Relaxed surfaces of MoTe2 (P63/mmc)

Miller indices refer to the conventional cell with roughly a = 3.4 Å, c = 13.7 Å. A slab's termination, or an adsorbate's site, needn't be the most stable one. Unless it was free, the lattice is the bulk crystal's, which may come from another functional.

A (0001) slab (2 Mo and 4 Te atoms), relaxed in r2SCAN+rVV10:
6
Lattice="3.4523 0 0 -1.7261 2.9898 0 0 0 25.0101" pbc="T T F"
Te 1.726 0.997 6.967
Mo 0 0 8.795
Te 1.726 0.997 10.623
Te 0 1.993 14.387
Mo 0 0 16.216
Te 0 1.993 18.043

A (0001) slab (4 Mo and 8 Te atoms), relaxed in r2SCAN+rVV10 with the first 6 atoms held:
12
Lattice="3.4523 0 0 -1.7261 2.9898 0 0 0 38.7022" pbc="T T F"
Te 0 1.993 14.136
Mo 0 0 15.928
Te 0 1.993 17.72
Te 1.726 0.997 20.982
Mo 0 0 22.774
Te 1.726 0.997 24.566
Te 1.726 0.997 6.734
Mo 0 0 8.561
Te 1.726 0.997 10.388
Te 0 1.993 28.315
Mo 0 0 30.141
Te 0 1.993 31.968
